Relaxed structures from a DFT study of interstitial H in amorphous Ga-Zn oxide (Ga:Zn = 1:5)

They can include metastable forms and reference structures, such as a clean host or a free molecule. Learned potentials proposed many of the starting structures, and made any amorphous part.

A periodic cell (Ga12HO78Zn60, charge -1), relaxed in HSE06:
151
Lattice="12.428 0 0 0 12.428 0 0 0 12.428" pbc="T T T"
Zn 2.869 1.692 0.038
O 5.817 7.677 0.187
Zn 4.774 9.352 0.19
O 3.131 3.646 0.349
O 0.153 8.104 0.449
Zn 5.88 5.655 0.545
O 9.796 3.458 0.62
O 6.258 3.624 0.641
O 0.585 11.563 0.596
Zn 2.646 11.45 0.689
Zn 6.615 12.14 0.786
Zn 7.571 7.809 0.964
Zn 8.025 2.754 1.21
Zn 9.479 5.374 1.222
O 8.67 11.731 1.16
O 0.025 4.932 1.313
Zn 0.206 9.821 1.363
Ga 9.231 10.043 1.422
Zn 1.904 4.649 1.456
O 7.73 5.968 1.582
O 2.303 6.836 1.647
O 2.472 0.764 1.696
O 3.771 10.091 1.667
Zn 4.666 3.529 1.861
Zn 11.229 3.558 1.982
Zn 0.294 6.844 1.969
Zn 0.587 0.514 2.059
O 10.869 9.988 2.158
O 5.144 5.357 2.442
O 8.094 9.033 2.423
Zn 2.754 8.654 2.511
O 6.27 12.253 2.647
O 12.193 2.173 2.832
O 8.018 2.144 3.015
Zn 8.244 0.122 3.06
Zn 3.481 6.034 3.117
O 1.089 9.443 3.133
O 10.05 4.658 3.196
Zn 4.893 10.939 3.165
O 2.476 4.363 3.308
Zn 6.871 5.546 3.348
O 4.647 2.428 3.42
Zn 3.249 1.031 3.475
O 11.817 7.037 3.572
Ga 11.129 10.882 3.722
O 0.13 12.071 3.778
Zn 6.237 1.488 3.874
Zn 0.981 3.279 4.01
O 3.597 7.715 3.995
O 9.823 12.122 4.013
Zn 11.136 1.149 4.14
Ga 7.655 8.898 4.138
Zn 1.768 10.988 4.249
O 3.506 11.742 4.214
Zn 8.925 3.339 4.278
O 5.993 9.788 4.335
Ga 11.026 5.67 4.439
O 7.015 7.196 4.438
Zn 0.074 8.451 4.705
O 2.182 2.013 4.872
Zn 3.637 3.461 4.875
Zn 5.281 8.035 4.885
O 7.512 4.504 4.996
O 7.209 0.486 5.224
O 12.274 4.423 5.166
O 11.232 9.859 5.207
O 10.11 2.159 5.416
O 8.379 9.695 5.587
Zn 6.814 11.092 5.622
Zn 2.69 8.121 5.68
Zn 8.197 6.229 5.84
O 10.092 6.443 5.8
O 1.85 9.86 5.841
H 5.156 2.874 5.874
O 1.004 7.29 6.065
Zn 8.771 0.923 6.283
O 2.934 4.543 6.35
Zn 1.203 5.336 6.343
Zn 11.425 3.179 6.515
Zn 6.505 3.648 6.479
Ga 9.912 10.174 6.454
O 4.365 7.883 6.6
Zn 1.996 1.48 6.664
O 7.142 6.779 7.284
O 5.97 10.816 7.321
Ga 1.884 10.656 7.428
O 9.111 11.645 7.351
O 1.127 12.292 7.371
O 10.128 4.171 7.506
Zn 5.222 6.424 7.485
O 7.742 2.389 7.607
O 0.548 2.621 7.665
Zn 10.604 6.004 7.657
Zn 3.71 3.689 7.89
Zn 0.638 7.644 7.931
Zn 4.979 9.249 7.858
O 10.86 9.45 7.878
O 3.575 1.483 7.968
O 5.435 4.59 7.961
Zn 4.605 12.178 7.98
O 0.169 5.796 8.133
Zn 12.241 0.932 8.359
O 3.485 10.568 8.364
O 10.371 1.501 8.487
Ga 9.288 2.984 8.521
Zn 7.421 11.053 8.646
O 1.167 9.361 8.74
Zn 6.546 1.702 8.9
O 9.456 6.77 9.017
Ga 7.394 7.328 8.993
Zn 0.576 4.078 9.104
O 5.448 7.792 9.085
Zn 9.913 12.207 9.141
Zn 9.754 8.626 9.298
Ga 11.963 10.078 9.274
O 7.87 9.131 9.367
O 5.965 12.414 9.391
Zn 2.56 1.696 9.562
O 2.591 3.752 9.559
O 11.872 11.843 9.651
Zn 6.021 4.747 9.861
O 5.807 2.883 10.146
Zn 2.834 9.853 10.112
O 9.051 3.536 10.266
O 8.603 11.571 10.333
O 7.272 6.089 10.392
Zn 9.148 5.538 10.526
O 11.174 9.074 10.517
O 11.87 3.8 10.656
Zn 4.918 7.336 10.846
Zn 4.957 11.963 10.988
O 1.575 1.357 11.061
Ga 3 4.636 11.146
O 4.642 5.438 11.195
Zn 7.786 9.962 11.171
Ga 10.444 2.892 11.338
O 1.582 5.783 11.334
O 3.35 8.462 11.33
O 3.202 11.283 11.285
Zn 0.059 0.205 11.434
O 10.755 1.133 11.669
Ga 6.005 2.294 11.823
Zn 12.175 5.295 11.81
Zn 9.084 0.236 11.897
O 10.336 6.125 12.031
Zn 10.8 8.021 12.032
O 6.148 10.658 11.998
O 4.732 1.065 12.227
Zn 1.952 7.477 12.187
O 7.508 1.332 12.326
O 8.977 8.909 12.387

A periodic cell (Ga12HO78Zn60, charge -1), relaxed in r2SCAN:
151
Lattice="12.428 0 0 0 12.428 0 0 0 12.428" pbc="T T T"
Zn 2.929 1.642 0.065
O 8.954 8.87 0.082
Zn 4.744 9.401 0.116
O 5.811 7.711 0.233
O 3.178 3.584 0.394
O 0.144 8.095 0.455
O 9.763 3.471 0.621
Zn 5.892 5.67 0.603
O 0.599 11.549 0.594
O 6.234 3.603 0.683
Zn 2.65 11.432 0.696
Zn 6.508 12.199 0.69
O 8.64 11.771 1.115
Zn 8.02 2.734 1.194
Zn 7.496 7.875 1.154
Zn 9.417 5.382 1.281
Zn 0.179 9.814 1.342
Zn 1.893 4.644 1.386
O 0.003 4.89 1.352
Ga 9.188 10.091 1.467
O 2.51 0.726 1.748
O 7.694 6.023 1.691
O 2.284 6.876 1.69
O 3.813 10.103 1.697
Zn 4.69 3.557 1.949
Zn 0.276 6.796 1.945
Zn 0.581 0.521 1.995
Zn 11.166 3.546 1.985
O 10.842 9.979 2.182
O 5.136 5.387 2.5
Zn 2.767 8.675 2.514
O 7.919 9.273 2.511
O 6.199 12.362 2.576
O 12.2 2.158 2.754
Zn 8.189 0.105 2.969
O 8.034 2.115 2.998
Zn 5.01 10.923 3.043
Zn 3.464 6.077 3.124
O 1.082 9.448 3.117
O 9.99 4.604 3.224
O 2.422 4.392 3.268
Zn 3.23 1.156 3.473
Zn 6.853 5.598 3.492
O 11.669 7 3.473
O 4.66 2.527 3.627
Ga 11.109 10.868 3.745
O 0.1 12.091 3.744
Zn 6.303 1.58 3.93
Zn 0.905 3.303 3.954
O 3.573 7.758 4.034
O 9.759 12.082 4.029
Zn 11.166 1.164 4.078
O 3.461 11.74 4.142
Zn 8.845 3.317 4.35
Ga 7.586 9.129 4.275
Zn 1.596 10.95 4.317
Ga 10.967 5.631 4.441
O 6.947 7.348 4.475
Zn 0.061 8.346 4.543
O 5.941 9.993 4.513
Zn 3.471 3.602 4.819
O 2.114 2.03 4.853
Zn 5.229 8.148 4.931
O 7.399 4.436 4.962
H 3.775 11.77 5.074
O 7.236 0.439 5.191
O 12.252 4.414 5.161
O 11.45 9.857 5.209
O 10.117 2.089 5.363
O 8.749 8.995 5.66
Zn 2.667 8.136 5.751
Zn 9.023 0.459 5.898
O 10.172 6.435 5.865
Zn 8.348 6.974 5.898
O 2.075 9.973 5.88
Zn 6.087 11.509 5.923
O 0.958 7.324 5.98
O 2.915 4.595 6.335
Zn 1.149 5.368 6.363
Zn 11.377 3.133 6.49
Ga 10.118 9.885 6.48
Zn 1.935 1.55 6.681
O 4.354 7.917 6.658
Zn 7.043 4.371 6.855
O 9.566 11.494 7.164
O 6.511 10.284 7.335
O 7.224 6.402 7.35
O 1.135 12.322 7.398
O 10.05 4.078 7.48
Zn 5.139 6.44 7.52
Ga 1.982 10.718 7.503
O 0.473 2.635 7.667
Zn 10.57 5.879 7.704
Zn 0.271 7.775 7.739
Zn 4.507 12.361 7.651
O 7.574 2.688 7.756
Zn 3.631 3.725 7.921
O 11.096 9.1 7.91
Zn 5.031 9.268 7.944
O 3.461 1.685 7.995
O 5.333 4.62 7.994
O 0.138 5.821 8.095
Zn 12.174 0.91 8.341
O 3.61 10.624 8.414
O 10.311 1.441 8.583
Ga 9.22 2.91 8.56
Zn 6.327 1.761 8.784
O 1.243 9.4 8.765
Zn 7.315 10.986 8.845
Zn 9.876 12.077 9.032
Zn 0.515 4.115 9.093
O 9.466 6.657 9.085
Ga 7.424 7.187 9.055
O 5.51 7.71 9.099
O 5.827 12.411 9.202
Zn 9.824 8.501 9.403
Ga 12.041 10.037 9.362
O 7.955 8.941 9.508
Zn 2.477 1.766 9.603
O 2.498 3.829 9.593
O 11.843 11.81 9.654
Zn 5.948 4.689 9.906
Zn 2.846 9.8 10.09
O 5.564 2.846 10.164
O 9.036 3.485 10.317
O 8.561 11.5 10.281
O 7.251 5.962 10.463
Zn 9.134 5.445 10.618
O 11.145 9.142 10.626
O 11.855 3.792 10.668
Zn 4.897 11.96 10.828
Zn 4.966 7.316 10.879
O 1.593 1.313 11.132
Ga 3.003 4.616 11.194
Zn 7.774 9.842 11.236
O 4.633 5.439 11.277
O 3.365 8.413 11.321
O 3.239 11.179 11.336
Zn 0.036 0.188 11.42
Ga 10.441 2.849 11.355
O 1.579 5.724 11.541
O 10.754 1.097 11.739
Zn 9.049 0.225 11.815
Ga 5.965 2.298 11.821
Zn 12.132 5.269 11.849
O 6.14 10.671 11.911
O 10.314 6.115 12.092
Zn 10.76 8.011 12.11
O 4.777 0.96 12.248
Zn 1.962 7.492 12.215
O 7.51 1.361 12.25

A periodic cell (Ga12HO78Zn60, charge -1), relaxed in HSE06:
151
Lattice="12.428 0 0 0 12.428 0 0 0 12.428" pbc="T T T"
Zn 2.925 1.65 0.067
O 8.959 8.883 0.09
Zn 4.724 9.425 0.095
O 5.806 7.728 0.231
O 3.171 3.588 0.389
O 0.138 8.101 0.46
O 9.761 3.47 0.619
Zn 5.893 5.682 0.609
O 0.604 11.548 0.595
O 6.229 3.6 0.691
Zn 2.653 11.435 0.708
Zn 6.515 12.199 0.689
O 8.64 11.769 1.123
Zn 8.017 2.727 1.193
Zn 7.49 7.887 1.151
Zn 9.414 5.384 1.281
Zn 1.894 4.67 1.374
O 12.426 4.893 1.363
Zn 0.173 9.817 1.353
Ga 9.187 10.094 1.476
O 2.51 0.733 1.747
O 7.695 6.034 1.688
O 2.276 6.878 1.697
O 3.811 10.095 1.705
Zn 0.265 6.801 1.946
Zn 0.589 0.517 2.003
Zn 11.162 3.546 1.984
Zn 4.688 3.563 1.958
O 10.839 9.988 2.183
O 5.135 5.391 2.5
Zn 2.768 8.672 2.528
O 7.933 9.268 2.52
O 6.187 12.358 2.568
O 12.195 2.158 2.75
Zn 8.177 0.101 2.987
O 8.03 2.114 2.996
Zn 3.463 6.08 3.119
O 1.084 9.445 3.122
Zn 5.005 10.922 3.051
O 9.99 4.605 3.222
O 2.428 4.388 3.254
Zn 3.23 1.149 3.48
Zn 6.854 5.605 3.494
O 11.672 6.995 3.483
O 4.658 2.52 3.628
Ga 11.12 10.866 3.744
O 0.105 12.085 3.742
Zn 6.302 1.569 3.929
Zn 0.907 3.307 3.941
O 3.574 7.752 4.04
O 9.776 12.079 4.013
Zn 11.158 1.157 4.059
O 3.456 11.739 4.15
Zn 8.839 3.314 4.346
Ga 7.588 9.122 4.276
Zn 1.599 10.943 4.33
Ga 10.964 5.628 4.438
O 6.949 7.348 4.482
O 5.949 9.981 4.501
Zn 0.062 8.341 4.551
Zn 3.456 3.59 4.812
O 2.103 2.029 4.85
Zn 5.23 8.155 4.928
O 7.387 4.425 4.96
H 3.781 11.789 5.075
O 7.261 0.413 5.158
O 12.25 4.413 5.152
O 11.448 9.854 5.201
O 10.126 2.087 5.354
O 8.764 8.996 5.646
Zn 2.678 8.142 5.758
Zn 9.037 0.448 5.88
O 10.158 6.412 5.86
Zn 8.346 6.99 5.909
O 2.054 9.965 5.897
Zn 6.072 11.507 5.919
O 0.97 7.326 5.987
O 2.905 4.593 6.323
Zn 1.141 5.372 6.356
Zn 11.376 3.132 6.485
Ga 10.125 9.884 6.472
Zn 1.935 1.55 6.685
O 4.366 7.924 6.656
Zn 7.039 4.375 6.857
O 9.602 11.497 7.148
O 6.551 10.273 7.329
O 7.232 6.406 7.363
O 1.151 12.318 7.414
O 10.067 4.064 7.497
Zn 5.16 6.463 7.538
Ga 1.996 10.716 7.513
Zn 4.486 12.382 7.606
O 0.468 2.625 7.674
Zn 10.565 5.868 7.698
Zn 0.295 7.777 7.747
O 7.571 2.699 7.771
Zn 3.619 3.752 7.918
O 11.096 9.097 7.9
Zn 5.05 9.287 7.927
O 3.458 1.719 7.992
O 5.326 4.634 7.994
O 0.135 5.825 8.095
Zn 12.165 0.895 8.33
O 3.607 10.603 8.435
O 10.305 1.433 8.578
Ga 9.222 2.901 8.56
Zn 6.304 1.779 8.786
O 1.234 9.402 8.768
Zn 7.285 11.017 8.848
Zn 9.877 12.069 9.021
Zn 0.499 4.116 9.092
O 9.466 6.648 9.079
Ga 7.424 7.191 9.067
O 5.517 7.722 9.107
O 5.805 12.425 9.187
Zn 9.825 8.488 9.381
Ga 12.032 10.027 9.352
O 7.964 8.931 9.52
Zn 2.474 1.801 9.598
O 2.491 3.85 9.599
O 11.837 11.794 9.651
Zn 5.938 4.698 9.904
Zn 2.846 9.789 10.095
O 5.574 2.856 10.18
O 9.051 3.482 10.313
O 8.556 11.511 10.27
O 7.251 5.96 10.463
Zn 9.133 5.443 10.611
O 11.151 9.115 10.605
O 11.859 3.78 10.682
Zn 4.906 11.964 10.829
Zn 4.961 7.318 10.883
O 1.615 1.278 11.118
Ga 3.004 4.62 11.199
Zn 7.788 9.847 11.231
O 4.628 5.442 11.278
O 3.349 8.392 11.316
Zn 0.035 0.185 11.417
Ga 10.439 2.846 11.357
O 3.284 11.127 11.373
O 1.577 5.708 11.569
O 10.751 1.096 11.733
Zn 9.045 0.222 11.819
Ga 5.963 2.301 11.831
Zn 12.122 5.257 11.862
O 6.154 10.676 11.907
O 10.31 6.117 12.092
Zn 10.756 8.015 12.107
O 4.773 0.968 12.237
O 7.506 1.362 12.25
Zn 1.949 7.483 12.219

A periodic cell (Ga12HO78Zn60, charge -1), relaxed in r2SCAN:
151
Lattice="12.428 0 0 0 12.428 0 0 0 12.428" pbc="T T T"
Zn 2.959 1.637 0.004
Zn 4.75 9.395 0.102
O 5.816 7.699 0.185
O 3.169 3.585 0.383
O 0.157 8.154 0.447
O 9.803 3.466 0.641
Zn 5.872 5.64 0.567
O 0.649 11.623 0.564
O 6.236 3.569 0.663
Zn 2.704 11.492 0.713
Zn 6.557 12.181 0.73
Zn 7.539 7.825 1.019
O 8.709 11.744 1.081
Zn 8.027 2.771 1.172
Zn 9.454 5.389 1.265
Zn 0.229 9.885 1.33
Zn 1.86 4.601 1.389
O 12.416 4.939 1.376
Ga 9.255 10.052 1.387
O 7.695 5.975 1.616
O 2.29 6.938 1.693
O 3.829 10.118 1.667
O 2.551 0.801 1.754
Zn 4.654 3.521 1.916
Zn 0.643 0.55 2.032
Zn 11.195 3.564 2.032
Zn 0.303 6.851 1.953
O 10.889 10.07 2.151
O 8.084 9.117 2.434
O 5.121 5.364 2.456
Zn 2.772 8.723 2.513
O 6.337 12.298 2.641
O 12.232 2.186 2.804
Zn 8.35 0.149 2.859
O 8.082 2.122 2.981
Zn 3.453 6.077 3.083
O 1.104 9.534 3.12
Zn 4.925 11.002 3.087
O 10.009 4.663 3.221
O 2.431 4.386 3.255
Zn 6.847 5.516 3.412
O 11.701 7.085 3.481
Zn 3.26 1.089 3.594
O 4.685 2.525 3.609
Ga 11.129 10.913 3.747
Zn 6.333 1.556 3.828
O 0.124 12.115 3.776
Zn 0.954 3.294 4.032
O 3.575 7.758 4.006
O 9.75 12.107 4.104
Zn 11.231 1.173 4.151
Ga 7.67 8.96 4.153
O 3.576 11.76 4.226
Zn 8.879 3.352 4.329
Zn 1.804 11.043 4.281
Ga 11.009 5.7 4.426
O 6.964 7.244 4.407
O 6.035 9.867 4.365
Zn 0.107 8.454 4.556
Zn 3.518 3.614 4.819
O 7.425 4.447 4.949
Zn 5.257 8.066 4.853
O 2.171 2.072 4.971
O 12.262 4.464 5.16
O 11.308 9.851 5.196
O 7.141 0.582 5.359
O 10.117 2.129 5.359
Zn 6.502 11.27 5.582
Zn 2.677 8.147 5.72
O 8.57 8.999 5.737
O 10.162 6.48 5.841
Zn 8.307 6.837 5.856
O 1.914 9.917 5.862
Zn 9.004 0.574 5.985
O 0.955 7.343 5.966
O 2.977 4.717 6.296
H 5.781 1.177 6.372
Zn 1.17 5.407 6.364
Zn 11.363 3.2 6.489
Ga 9.997 9.887 6.473
O 4.384 7.87 6.589
Zn 7.021 4.314 6.844
Zn 2.15 1.69 6.877
O 5.034 1.297 7.008
O 9.254 11.427 7.234
O 7.167 6.353 7.313
O 6.145 10.604 7.314
O 1.206 12.401 7.297
Ga 1.934 10.751 7.44
O 10.043 4.14 7.496
Zn 5.068 6.343 7.467
O 0.435 2.732 7.672
Zn 10.57 5.939 7.688
Zn 0.259 7.84 7.702
O 7.604 2.692 7.758
Zn 3.557 3.65 7.845
Zn 5.006 9.169 7.904
O 11.057 9.168 7.883
Zn 4.774 12.019 7.88
O 5.283 4.541 7.982
O 0.119 5.895 8.092
Zn 12.236 0.965 8.264
O 10.302 1.425 8.341
O 3.57 10.574 8.344
Ga 9.236 2.921 8.543
Zn 6.163 1.812 8.652
Zn 7.453 11.008 8.702
O 1.224 9.458 8.754
Ga 7.41 7.172 8.991
O 5.488 7.668 9.047
Zn 9.924 12.149 9.043
Zn 0.501 4.19 9.094
O 9.425 6.719 9.055
Ga 12.018 10.088 9.333
Zn 2.504 1.919 9.38
Zn 9.781 8.565 9.38
O 7.887 9.002 9.356
O 6.035 12.383 9.374
O 2.476 3.977 9.575
O 11.892 11.875 9.58
Zn 5.919 4.661 9.885
Zn 2.804 9.842 10.086
O 5.533 2.817 10.167
O 9.083 3.485 10.306
O 8.684 11.451 10.279
O 7.241 5.947 10.401
Zn 9.13 5.458 10.576
O 11.134 9.171 10.584
O 11.89 3.813 10.693
Zn 4.959 7.313 10.847
Zn 4.984 11.942 10.898
O 1.722 1.335 10.982
Ga 3.001 4.644 11.206
Zn 7.784 9.873 11.158
O 4.647 5.44 11.278
O 3.365 8.417 11.266
O 3.311 11.159 11.35
Zn 0.141 0.28 11.365
Ga 10.474 2.88 11.375
O 10.801 1.11 11.648
O 1.587 5.747 11.607
Zn 9.096 0.223 11.785
Ga 6.007 2.25 11.796
Zn 12.143 5.298 11.865
O 6.201 10.64 11.973
O 10.315 6.127 12.055
Zn 10.809 8.014 12.06
Zn 1.981 7.529 12.221
O 4.833 0.932 12.322
O 7.562 1.344 12.264
O 8.98 8.863 12.407

A periodic cell (Ga12HO78Zn60, charge -1), relaxed in HSE06:
151
Lattice="12.428 0 0 0 12.428 0 0 0 12.428" pbc="T T T"
Zn 2.953 1.649 0.007
Zn 4.749 9.4 0.104
O 5.821 7.705 0.179
O 3.168 3.594 0.38
O 0.155 8.159 0.449
O 9.805 3.468 0.637
Zn 5.879 5.644 0.567
O 0.644 11.615 0.566
O 6.239 3.569 0.664
Zn 2.7 11.486 0.717
Zn 6.558 12.188 0.731
Zn 7.54 7.828 1.019
O 8.716 11.743 1.085
Zn 8.029 2.768 1.169
Zn 9.459 5.391 1.264
Zn 0.215 9.886 1.343
Zn 1.873 4.65 1.377
O 12.416 4.944 1.379
Ga 9.252 10.054 1.397
O 7.703 5.981 1.615
O 2.545 0.798 1.743
O 2.285 6.934 1.697
O 3.827 10.108 1.67
Zn 4.655 3.528 1.917
Zn 0.644 0.548 2.031
Zn 11.198 3.568 2.025
Zn 0.291 6.857 1.951
O 10.879 10.067 2.162
O 8.084 9.118 2.436
O 5.125 5.368 2.451
Zn 2.769 8.719 2.524
O 6.336 12.293 2.64
O 12.227 2.187 2.798
Zn 8.347 0.151 2.859
O 8.08 2.121 2.977
Zn 3.462 6.084 3.082
O 1.102 9.525 3.125
Zn 4.922 11 3.093
O 2.439 4.393 3.245
O 10.013 4.662 3.218
Zn 6.848 5.527 3.412
O 11.7 7.079 3.489
Zn 3.259 1.089 3.584
O 4.687 2.518 3.601
Ga 11.133 10.914 3.748
Zn 6.333 1.547 3.827
O 0.122 12.111 3.768
Zn 0.958 3.306 4.01
O 3.584 7.76 4.008
Zn 11.223 1.171 4.131
Ga 7.67 8.956 4.148
O 9.758 12.108 4.093
O 3.563 11.759 4.209
Zn 8.875 3.352 4.322
Zn 1.796 11.036 4.291
Ga 11.004 5.696 4.424
O 6.963 7.25 4.411
O 6.049 9.873 4.369
Zn 0.098 8.447 4.562
Zn 3.507 3.6 4.812
O 7.418 4.442 4.944
Zn 5.259 8.085 4.856
O 2.16 2.072 4.955
O 12.261 4.465 5.15
O 11.311 9.856 5.194
O 7.153 0.57 5.352
O 10.125 2.129 5.351
Zn 6.528 11.258 5.604
Zn 2.684 8.151 5.717
O 8.583 9.008 5.719
O 10.151 6.463 5.836
Zn 8.304 6.855 5.863
O 1.926 9.919 5.874
Zn 9.014 0.578 5.976
O 0.965 7.35 5.973
O 2.966 4.709 6.287
H 5.814 1.147 6.374
Zn 1.164 5.411 6.356
Zn 11.36 3.206 6.484
Ga 10.004 9.89 6.467
O 4.39 7.874 6.588
Zn 7.019 4.314 6.84
Zn 2.123 1.679 6.859
O 5.063 1.276 6.996
O 9.266 11.425 7.22
O 7.174 6.364 7.323
O 6.143 10.6 7.328
O 1.19 12.386 7.302
Ga 1.928 10.747 7.447
O 10.051 4.131 7.507
Zn 5.09 6.362 7.481
O 0.425 2.722 7.672
Zn 10.565 5.931 7.685
Zn 0.283 7.836 7.715
O 7.604 2.704 7.771
Zn 3.551 3.676 7.85
Zn 4.994 9.17 7.907
O 11.056 9.17 7.877
Zn 4.773 12.017 7.888
O 5.284 4.553 7.978
O 0.116 5.896 8.091
Zn 12.22 0.957 8.257
O 10.289 1.417 8.338
O 3.561 10.572 8.349
Ga 9.237 2.916 8.544
Zn 6.156 1.814 8.646
Zn 7.432 11.008 8.728
O 1.216 9.458 8.758
O 9.421 6.717 9.05
Ga 7.41 7.174 9.003
Zn 9.922 12.135 9.029
Zn 0.498 4.182 9.091
O 5.491 7.675 9.054
Ga 12.009 10.079 9.328
Zn 2.51 1.915 9.384
Zn 9.777 8.561 9.357
O 7.885 9 9.371
O 6.022 12.383 9.38
O 2.474 3.982 9.581
O 11.881 11.859 9.58
Zn 5.916 4.662 9.88
Zn 2.805 9.844 10.094
O 5.555 2.817 10.171
O 9.097 3.485 10.302
O 8.681 11.458 10.277
O 7.244 5.946 10.399
Zn 9.132 5.458 10.57
O 11.133 9.148 10.565
O 11.888 3.815 10.696
Zn 4.949 7.31 10.851
Zn 4.985 11.948 10.917
O 1.721 1.328 10.984
Ga 3.003 4.643 11.206
Zn 7.795 9.879 11.169
O 4.644 5.439 11.272
O 3.358 8.415 11.268
Zn 0.138 0.275 11.367
Ga 10.476 2.881 11.374
O 3.314 11.152 11.358
O 10.798 1.115 11.645
O 1.593 5.738 11.627
Zn 9.097 0.224 11.789
Ga 6.01 2.255 11.8
Zn 12.142 5.289 11.871
O 6.204 10.644 11.979
O 10.315 6.13 12.053
Zn 10.809 8.016 12.055
Zn 1.974 7.524 12.223
O 4.833 0.946 12.322
O 7.559 1.344 12.268
O 8.986 8.873 12.418

A periodic cell (Ga12O78Zn60), relaxed in r2SCAN:
150
Lattice="12.428 0 0 0 12.428 0 0 0 12.428" pbc="T T T"
Zn 2.967 1.608 0
Zn 4.791 9.404 0.125
O 5.846 7.719 0.191
O 3.241 3.565 0.396
O 0.168 8.069 0.429
O 9.827 3.425 0.622
Zn 5.909 5.649 0.561
O 0.637 11.513 0.623
O 6.289 3.581 0.663
Zn 2.69 11.448 0.69
Zn 6.525 12.189 0.743
Zn 7.562 7.824 1.031
O 8.707 11.726 1.097
Zn 8.045 2.742 1.198
Zn 9.491 5.349 1.213
O 0.057 4.859 1.315
Zn 1.928 4.535 1.409
Zn 0.226 9.774 1.36
Ga 9.267 10.037 1.38
O 7.755 5.97 1.595
O 2.573 0.74 1.749
O 2.329 6.886 1.654
O 3.836 10.109 1.671
Zn 4.73 3.497 1.914
Zn 0.347 6.768 1.927
Zn 11.244 3.507 1.98
Zn 0.674 0.488 2.054
O 10.888 10.005 2.171
O 5.155 5.352 2.441
O 8.065 9.142 2.427
Zn 2.791 8.68 2.478
O 6.314 12.311 2.652
O 12.248 2.135 2.795
Zn 8.326 0.12 2.88
O 8.098 2.104 3.002
Zn 3.491 6.058 3.067
O 1.133 9.481 3.131
Zn 4.915 10.996 3.093
O 10.068 4.589 3.176
O 2.429 4.397 3.297
Zn 6.878 5.528 3.377
Zn 3.311 1.057 3.539
O 11.772 6.988 3.476
O 4.702 2.521 3.614
Ga 11.135 10.88 3.75
O 0.135 12.073 3.797
Zn 6.348 1.567 3.901
Zn 0.963 3.259 4.001
O 3.589 7.739 3.988
Zn 11.215 1.145 4.125
Ga 7.657 8.998 4.15
O 9.769 12.099 4.1
Zn 8.904 3.342 4.307
O 6.937 7.269 4.343
Zn 1.822 11.009 4.277
O 3.592 11.754 4.282
Ga 11.06 5.601 4.39
O 6.029 9.895 4.392
Zn 0.117 8.405 4.53
Zn 3.516 3.578 4.828
Zn 5.254 8.089 4.846
O 2.169 2.015 4.894
O 7.482 4.487 4.931
O 12.298 4.384 5.21
O 11.306 9.793 5.185
O 7.174 0.602 5.374
O 10.156 2.13 5.388
Zn 6.398 11.361 5.576
O 10.081 6.324 5.74
Zn 2.689 8.143 5.686
O 8.583 8.951 5.72
Zn 8.258 6.823 5.76
O 0.993 7.296 5.935
O 1.894 9.892 5.871
Zn 9.014 0.554 5.992
O 2.956 4.527 6.388
Zn 1.235 5.38 6.393
Zn 11.466 3.087 6.486
Ga 9.989 9.866 6.46
O 4.387 7.895 6.586
Zn 2.33 1.425 6.693
Zn 6.979 4.363 6.791
O 9.249 11.398 7.226
O 7.188 6.396 7.289
O 6.032 10.745 7.319
O 1.283 12.369 7.354
O 4.111 1.587 7.539
Zn 5.082 6.386 7.482
Ga 1.958 10.69 7.461
Zn 10.47 6.042 7.566
Zn 0.285 7.886 7.638
O 7.648 2.741 7.684
O 10.436 4.092 7.797
O 0.571 2.644 7.925
Zn 4.997 9.227 7.89
O 11.058 9.151 7.869
Zn 4.648 12.185 7.943
Zn 3.684 3.569 7.962
O 5.356 4.589 7.975
O 0.054 5.978 8.018
Zn 12.253 0.847 8.247
O 10.311 1.374 8.266
O 3.569 10.584 8.383
Ga 9.259 2.876 8.525
Zn 6.166 1.878 8.578
Zn 7.405 11.064 8.662
O 1.227 9.419 8.755
Zn 12.149 4.316 8.882
O 9.436 6.734 9.016
Ga 7.411 7.223 8.959
O 5.491 7.714 9.036
Zn 9.919 12.11 9.034
O 6.028 0.068 9.325
O 7.884 9.039 9.317
Ga 12.023 10.039 9.335
Zn 9.767 8.588 9.37
O 2.755 3.754 9.646
O 11.873 11.824 9.587
Zn 1.326 2.536 9.895
Zn 5.997 4.728 9.883
O 5.752 2.888 10.141
Zn 2.833 9.851 10.112
O 8.632 11.458 10.243
O 9.147 3.491 10.275
O 7.288 6.031 10.401
Zn 9.142 5.476 10.543
O 11.117 9.159 10.591
O 12.005 3.641 10.685
Zn 4.989 7.355 10.848
Zn 4.988 11.991 10.867
Zn 7.778 9.864 11.144
Ga 3.117 4.615 11.206
O 1.481 1.311 11.26
O 4.72 5.476 11.285
O 3.386 8.441 11.297
O 3.3 11.228 11.319
Ga 10.465 2.816 11.382
Zn 0.011 0.107 11.478
O 1.654 5.699 11.495
O 10.721 1.04 11.601
Zn 9.021 0.176 11.78
Ga 6.044 2.277 11.781
Zn 12.237 5.24 11.816
O 6.193 10.673 11.936
O 10.4 6.048 11.99
Zn 10.818 7.965 12.043
Zn 2.01 7.467 12.184
O 4.839 0.979 12.28
O 7.556 1.332 12.299
O 8.993 8.846 12.394
